Relaxed structures: P-6m2 WC(10-10) on Fm-3m TiN(100)

9 cells of WC(10-10) on 8 of TiN(100), with [1-210] along [001]; the film is strained by −0.4% and −2.9% in the plane and +1.0% along its normal. The learned potential PET-MAD placed the film on the substrate, for up to three pairs of terminations. DFT then relaxed up to 6 Å on each side of the interface, with the rest of the substrate held and the rest of the film rigid, and the same atoms of each slab alone.

The strained slab of P-6m2 WC(10-10) alone (45 C and 45 W atoms), relaxed in r2SCAN+rVV10:
90
Lattice="5.9858 5.9858 0 -5.9858 5.9858 0 0 0 24" pbc="T T F"
C -0.511 2.503 6.623
C -2.506 4.499 6.623
C 1.484 4.499 6.623
C -4.502 6.494 6.623
C -0.511 6.494 6.623
C 3.479 6.494 6.623
C -2.507 8.489 6.623
C 1.484 8.489 6.623
C -0.511 10.485 6.623
W 1.484 2.503 7.267
W -0.512 4.499 7.267
W 3.479 4.499 7.267
W -2.507 6.494 7.267
W 1.484 6.494 7.267
W 5.474 6.494 7.267
W -0.512 8.489 7.267
W 3.479 8.489 7.267
W 1.484 10.485 7.267
C 0.486 3.5 8.975
C -1.51 5.495 8.975
C 2.481 5.495 8.975
C -3.505 7.491 8.975
C 0.486 7.491 8.975
C 4.476 7.491 8.975
C -1.51 9.486 8.975
C 2.481 9.486 8.975
C 0.486 11.481 8.975
W 0.486 1.505 9.821
W -1.509 3.501 9.821
W 2.481 3.501 9.821
W -3.505 5.496 9.821
W 0.486 5.496 9.821
W 4.476 5.496 9.821
W -1.509 7.491 9.821
W 2.481 7.491 9.821
W 0.486 9.486 9.821
C -0.511 2.503 11.505
C -2.506 4.498 11.505
C 1.484 4.498 11.505
C -4.501 6.494 11.505
C -0.511 6.494 11.505
C 3.48 6.494 11.505
C -2.506 8.489 11.505
C 1.484 8.489 11.505
C -0.511 10.484 11.505
W 1.482 2.503 12.361
W -0.514 4.498 12.361
W 3.477 4.498 12.361
W -2.509 6.494 12.361
W 1.482 6.494 12.361
W 5.472 6.494 12.361
W -0.514 8.489 12.361
W 3.477 8.489 12.361
W 1.482 10.484 12.361
C 0.483 3.5 14.045
C -1.512 5.495 14.045
C 2.479 5.495 14.045
C -3.507 7.491 14.045
C 0.483 7.491 14.045
C 4.474 7.491 14.045
C -1.512 9.486 14.045
C 2.479 9.486 14.045
C 0.483 11.481 14.045
W 0.483 1.506 14.912
W -1.512 3.501 14.912
W 2.479 3.501 14.912
W -3.507 5.496 14.912
W 0.483 5.496 14.912
W 4.474 5.496 14.912
W -1.512 7.491 14.912
W 2.479 7.491 14.912
W 0.483 9.487 14.912
C -0.515 2.501 16.615
C -2.51 4.497 16.615
C 1.48 4.497 16.615
C -4.506 6.492 16.615
C -0.515 6.492 16.615
C 3.475 6.492 16.615
C -2.51 8.487 16.615
C 1.48 8.487 16.615
C -0.515 10.482 16.615
W 1.481 2.502 17.378
W -0.514 4.498 17.378
W 3.476 4.498 17.378
W -2.509 6.493 17.378
W 1.481 6.493 17.378
W 5.472 6.493 17.378
W -0.514 8.488 17.378
W 3.476 8.488 17.378
W 1.481 10.483 17.378
